Relaxed surfaces of HgCu2Al2Te5 (C222)

Miller indices refer to the conventional cell with roughly a = 30.4 Å, b = 6.1 Å, c = 6.1 Å. A slab's termination, or an adsorbate's site, needn't be the most stable one. Unless it was free, the lattice is the bulk crystal's, which may come from another functional.

A (011) slab (20 Al, 20 Cu, 10 Hg and 50 Te atoms), relaxed in r2SCAN+rVV10:
100
Lattice="8.612 0 0 0 30.6647 0 0 0 23.0102" pbc="T T F"
Te 6.322 4.783 6.795
Te 1.998 10.602 6.848
Te 6.391 17.15 6.822
Te 2.29 22.952 6.812
Te 2.056 17.16 6.879
Te 6.496 28.799 6.925
Te 2.201 28.799 7.131
Te 2.075 4.744 7.223
Te 6.316 10.558 7.188
Te 6.557 22.95 7.249
Al 4.239 18.21 7.73
Cu 8.509 18.212 7.706
Cu 4.307 5.857 7.821
Cu 8.537 11.663 7.783
Cu 4.301 24.041 7.832
Hg 4.431 30.335 7.775
Hg 8.561 30.32 7.768
Al 4.037 11.624 7.937
Al 8.35 5.67 8.01
Al 0.284 23.872 8.039
Cu 6.632 3.682 9.087
Hg 6.504 15.551 9.131
Cu 1.951 21.881 9.115
Cu 2.244 9.521 9.152
Hg 2.095 15.548 9.182
Cu 6.465 27.622 9.191
Te 8.591 1.933 9.323
Te 4.529 1.964 9.286
Te 8.588 13.679 9.264
Te 4.392 26.045 9.342
Al 2.246 3.276 9.361
Te 0.097 7.834 9.409
Te 4.238 7.822 9.38
Al 6.477 9.224 9.42
Te 4.265 13.731 9.415
Te 8.606 20.117 9.355
Te 4.084 20.187 9.406
Al 6.373 21.521 9.407
Te 8.588 26.059 9.422
Al 2.189 27.509 9.389
Te 6.478 4.795 11.443
Te 2.142 10.77 11.424
Te 2.111 23.055 11.431
Te 6.432 28.975 11.407
Hg 8.593 0.119 11.505
Hg 4.287 0.184 11.505
Al 4.287 6.294 11.505
Cu 8.593 6.324 11.505
Cu 4.287 12.231 11.505
Al 8.593 12.322 11.505
Te 2.193 17.167 11.529
Te 6.381 17.167 11.481
Al 8.593 18.596 11.505
Cu 4.287 18.684 11.505
Cu 8.593 24.543 11.505
Al 4.287 24.571 11.505
Te 2.096 4.795 11.567
Te 6.432 10.77 11.586
Te 6.464 23.055 11.579
Te 2.142 28.975 11.603
Al 6.328 3.276 13.649
Te 4.336 7.822 13.63
Te 8.477 7.834 13.601
Al 2.098 9.224 13.59
Te 4.309 13.731 13.595
Te 4.491 20.187 13.604
Al 2.201 21.521 13.603
Te 8.598 26.059 13.588
Al 6.385 27.509 13.621
Te 8.596 1.933 13.687
Te 4.046 1.964 13.724
Te 8.599 13.679 13.746
Te 8.58 20.117 13.655
Te 4.183 26.045 13.668
Hg 6.48 15.548 13.828
Cu 2.11 27.622 13.819
Cu 1.943 3.682 13.923
Cu 6.331 9.521 13.858
Hg 2.071 15.551 13.879
Cu 6.624 21.881 13.895
Al 0.224 5.67 15
Al 8.291 23.872 14.971
Al 4.538 11.624 15.073
Cu 4.267 5.857 15.19
Cu 0.038 11.663 15.227
Cu 4.274 24.041 15.178
Hg 0.013 30.32 15.242
Hg 4.144 30.335 15.236
Cu 0.066 18.212 15.304
Al 4.336 18.21 15.28
Te 6.5 4.744 15.787
Te 2.259 10.558 15.822
Te 2.018 22.95 15.761
Te 6.373 28.799 15.879
Te 6.519 17.16 16.131
Te 2.079 28.799 16.085
Te 2.253 4.783 16.215
Te 6.576 10.602 16.162
Te 2.184 17.15 16.188
Te 6.285 22.952 16.198

A (310) slab (8 Al, 8 Cu, 4 Hg and 20 Te atoms), relaxed in r2SCAN+rVV10 with the first 16 atoms held:
40
Lattice="6.083 0 0 0 17.8521 0 0 0 24.5889" pbc="T T F"
Cu 3.041 17.563 10.367
Cu 0 6.271 10.731
Te 1.565 15.524 10.864
Te 4.601 4.242 11.295
Hg 3.041 13.168 11.295
Te 1.565 10.813 11.726
Cu 0 2.213 11.859
Cu 3.041 8.774 12.223
Te 4.587 0.179 12.366
Te 1.496 6.793 12.761
Al 0 15.92 12.936
Al 3.041 4.738 13.365
Te 4.518 13.908 13.573
Te 1.482 2.681 13.913
Hg 0 11.607 13.913
Te 4.518 9.306 14.253
Te 4.509 3.325 7.178
Te 1.464 9.928 7.581
Te 4.231 17.047 8.071
Al 5.514 1.363 8.414
Te 1.369 5.787 8.578
Al 2.548 8.044 8.874
Te 4.409 12.459 8.867
Al 3.009 3.849 9.211
Hg 5.577 14.911 9.154
Al 6.076 10.57 9.611
Te 1.529 1.709 9.886
Te 4.669 8.362 10.287
Al 3.121 0.659 14.535
Al 0.015 7.292 14.923
Te 1.549 16.412 15.025
Cu 2.579 14.041 15.139
Te 4.66 5.1 15.42
Cu 5.669 2.662 15.556
Cu 5.942 0.081 15.933
Hg 2.508 9.946 16.076
Cu 2.808 6.31 16.428
Te 1.285 12.344 16.353
Te 4.063 1.263 16.878
Te 1.083 7.782 17.245

A (401) slab (12 Al, 12 Cu, 6 Hg and 30 Te atoms), relaxed in r2SCAN+rVV10 with the first 24 atoms held:
60
Lattice="6.0962 0 0 -3.0481 19.5727 0 0 0 28.2983" pbc="T T F"
Al 3.048 14.294 11.34
Te 1.524 16.427 11.638
Cu 3.048 18.487 11.895
Te 4.619 1.01 12.142
Cu 0 3.087 12.467
Te 4.625 5.177 12.693
Hg 0 7.562 12.799
Te -1.471 9.947 12.905
Cu 0 12.037 13.131
Te -1.477 14.114 13.455
Cu 0 16.21 13.703
Te -1.524 18.27 13.96
Al 3.048 0.831 14.258
Te 1.477 2.931 14.564
Al 3.048 5.052 14.79
Te 1.471 7.123 15.145
Hg 3.048 9.453 15.181
Te 1.471 11.782 15.217
Al 3.048 13.853 15.572
Te 1.477 15.974 15.799
Al 3.048 18.075 16.105
Te 4.572 0.636 16.403
Cu 0 2.696 16.66
Te 4.619 4.791 16.907
Te 1.248 16.878 7.174
Te 4.368 1.366 7.727
Te 4.631 6.144 7.804
Cu 2.536 18.806 8.263
Hg -0.435 3.711 8.454
Te 4.425 10.253 8.503
Cu 3.344 16.504 8.452
Cu -0.428 8.1 8.967
Te -1.498 14.455 9.215
Al 0.057 16.604 9.427
Cu -0.39 12.107 9.519
Te -1.563 18.694 9.842
Al 3.067 1.283 9.951
Hg 3.259 5.66 10.132
Te 1.539 3.365 10.415
Te 1.548 7.924 10.512
Al 3.13 10.023 10.699
Te 1.542 12.153 11.092
Cu 0.094 6.815 17.288
Te -1.355 8.98 17.439
Hg 0.065 11.439 17.639
Te -1.416 13.843 17.664
Cu 0.252 15.979 18.099
Te -1.64 17.843 18.293
Cu 3.224 0.188 18.573
Te 1.655 2.374 18.633
Al 2.686 8.884 18.948
Al 3.047 4.655 19.033
Al 1.985 17.628 19.277
Hg 2.59 13.484 19.405
Te 1.427 6.707 19.512
Al 5.587 2.239 20.008
Te 1.562 10.925 20.06
Te 1.096 15.501 20.507
Te 4.459 0.072 20.851
Te 4.589 4.303 21.078
